Relaxed structures: Pnma CaTiO3(100) on P-4m2 Ga2AsP(112) [zincblende (110)]

1 cell of CaTiO3(100) on 1 of Ga2AsP(112), with [001] along [1-10]; the film is strained by +3.2% and +2.9% in the plane and −2.1% along its normal. The learned potential PET-MAD placed the film on the substrate, for up to three pairs of terminations. DFT then relaxed up to 6 Å on each side of the interface, with the rest of the substrate held and the rest of the film rigid, and the same atoms of each slab alone.

The interface (12 As, 14 Ca, 24 Ga, 42 O, 12 P and 14 Ti atoms), relaxed in r2SCAN+rVV10:
118
Lattice="5.5327 0 0 0 7.8446 0 0 0 56" pbc="T T F"
As 2.957 5.832 7.322
P 2.917 1.844 7.443
Ga 1.821 3.817 7.998
Ga 1.735 7.78 8.034
Ga 4.163 1.84 9.463
Ga 4.126 5.849 9.499
As 5.525 3.853 9.553
P 5.53 7.756 9.592
As 2.796 1.891 11.507
P 2.787 5.8 11.499
Ga 1.411 7.736 11.513
Ga 1.387 3.877 11.559
Ga 4.15 5.769 13.444
Ga 4.15 1.915 13.512
P 0 3.842 13.478
As 0 7.764 13.478
P 2.766 1.891 15.439
Ga 1.383 3.817 15.405
As 2.766 5.813 15.439
Ga 1.383 7.809 15.474
Ga 4.15 1.866 17.366
As 0 3.862 17.4
Ga 4.15 5.858 17.435
P 0 7.784 17.4
Ga 1.383 7.76 19.327
As 2.766 1.911 19.361
Ga 1.383 3.907 19.396
P 2.766 5.833 19.361
P 0 3.882 21.323
Ga 4.15 5.809 21.288
As 0 7.804 21.323
Ga 4.15 1.956 21.357
Ga 1.383 3.858 23.249
Ga 1.383 0.004 23.318
P 2.766 1.931 23.284
As 2.766 5.853 23.284
Ga 4.148 1.893 25.209
As 0.001 3.888 25.24
Ga 4.162 5.893 25.272
P 0.007 7.82 25.25
As 2.746 1.926 27.195
Ga 1.38 3.94 27.241
P 2.752 5.865 27.182
Ga 1.342 7.775 27.221
Ga 4.295 2.002 29.039
Ga 4.215 5.794 29.014
P 0.126 3.928 29.211
As 0.093 7.789 29.302
O 3.266 2.023 30.727
O 3.245 5.713 30.729
Ca 2.042 7.743 31.562
Ca 1.772 3.83 31.672
Ti 4.502 1.846 32.076
Ti 4.522 5.707 32.065
O 4.845 3.866 32.21
O 4.339 7.803 32.254
O 0.879 1.747 32.648
O 0.869 5.981 32.66
O 3.41 2.08 33.508
O 3.419 5.65 33.507
Ti 1.637 1.836 34.399
O 1.375 3.875 34.42
Ti 1.621 5.738 34.405
O 1.94 7.804 34.54
Ca 4.25 7.749 34.563
Ca 4.418 3.838 34.656
O 0.046 1.661 35.489
O 0.061 6.052 35.499
O 2.837 2.122 36.02
O 2.844 5.604 36.016
Ca 1.658 7.774 36.946
O 4.812 3.851 37.024
Ti 4.436 1.889 37.1
Ti 4.436 5.814 37.101
O 4.057 7.773 37.175
Ca 1.679 3.852 37.255
O 0.51 1.616 38.209
O 0.511 6.086 38.207
O 3.276 2.163 38.655
O 3.278 5.54 38.656
Ca 4.446 7.774 39.61
O 1.29 3.851 39.687
Ti 1.669 1.892 39.764
Ti 1.67 5.812 39.765
O 2.045 7.773 39.84
Ca 4.423 3.851 39.92
O 0.058 1.618 40.872
O 0.058 6.084 40.871
O 2.824 2.162 41.319
O 2.824 5.54 41.32
Ca 1.658 7.774 42.273
Ti 4.436 1.889 42.428
O 4.812 3.851 42.351
Ti 4.436 5.814 42.429
O 4.057 7.773 42.503
Ca 1.679 3.852 42.583
O 0.51 1.616 43.537
O 0.511 6.086 43.535
O 3.288 2.16 44.007
O 3.288 5.541 44.006
Ca 4.49 7.778 44.854
O 1.335 3.845 45.04
Ti 1.755 1.903 45.138
Ti 1.762 5.836 45.138
Ca 4.517 3.854 45.17
O 2.036 7.77 45.157
O 5.486 1.645 46.076
O 5.485 6.057 46.072
O 2.633 2.07 46.765
O 2.633 5.634 46.765
O 4.567 3.853 47.58
Ti 4.621 1.818 47.659
Ti 4.62 5.889 47.656
Ca 1.728 7.78 47.682
Ca 1.464 3.856 47.824
O 4.043 7.775 47.841
O 0.509 1.796 48.672
O 0.509 5.913 48.668

The strained slab of Pnma CaTiO3(100) alone (14 Ca, 42 O and 14 Ti atoms), relaxed in r2SCAN+rVV10:
70
Lattice="5.5327 0 0 0 7.8446 0 0 0 32" pbc="T T F"
O 2.872 1.989 7.093
O 2.873 5.717 7.093
O 4.86 3.852 7.942
Ca 1.918 7.775 7.962
Ti 4.283 1.967 8.119
Ca 1.65 3.853 8.093
Ti 4.283 5.738 8.119
O 4.323 7.775 8.213
O 0.733 1.725 8.987
O 0.733 5.979 8.986
O 3.399 2.149 9.691
O 3.399 5.555 9.691
Ti 1.592 1.899 10.63
O 1.323 3.851 10.633
Ti 1.593 5.811 10.63
Ca 4.355 7.775 10.614
O 2.016 7.773 10.696
Ca 4.409 3.853 10.912
O 0.067 1.614 11.745
O 0.066 6.089 11.744
O 2.85 2.142 12.238
O 2.849 5.561 12.238
Ca 1.645 7.775 13.174
Ti 4.424 1.89 13.328
O 4.799 3.851 13.252
Ti 4.423 5.815 13.329
O 4.044 7.774 13.403
Ca 1.667 3.852 13.483
O 0.497 1.617 14.437
O 0.498 6.086 14.435
O 3.263 2.163 14.883
O 3.265 5.541 14.884
Ca 4.433 7.774 15.838
O 1.277 3.852 15.915
Ti 1.657 1.893 15.992
Ti 1.657 5.813 15.993
Ca 4.411 3.852 16.148
O 2.032 7.774 16.068
O 0.045 1.619 17.1
O 0.045 6.085 17.099
O 2.811 2.163 17.547
O 2.812 5.54 17.548
Ca 1.645 7.775 18.501
O 4.799 3.851 18.579
Ti 4.424 1.89 18.656
Ti 4.423 5.815 18.657
O 4.044 7.774 18.731
Ca 1.667 3.852 18.811
O 0.497 1.617 19.765
O 0.498 6.086 19.763
O 3.276 2.161 20.235
O 3.276 5.541 20.234
Ca 4.478 7.779 21.082
O 1.323 3.846 21.268
Ti 1.743 1.904 21.366
Ca 4.504 3.855 21.398
Ti 1.749 5.836 21.366
O 2.024 7.771 21.384
O 5.473 1.645 22.304
O 5.472 6.058 22.3
O 2.62 2.071 22.993
O 2.62 5.635 22.993
O 4.555 3.854 23.808
Ti 4.608 1.819 23.887
Ti 4.608 5.89 23.884
Ca 1.716 7.781 23.91
Ca 1.451 3.857 24.052
O 4.03 7.776 24.069
O 0.497 1.797 24.899
O 0.497 5.913 24.895
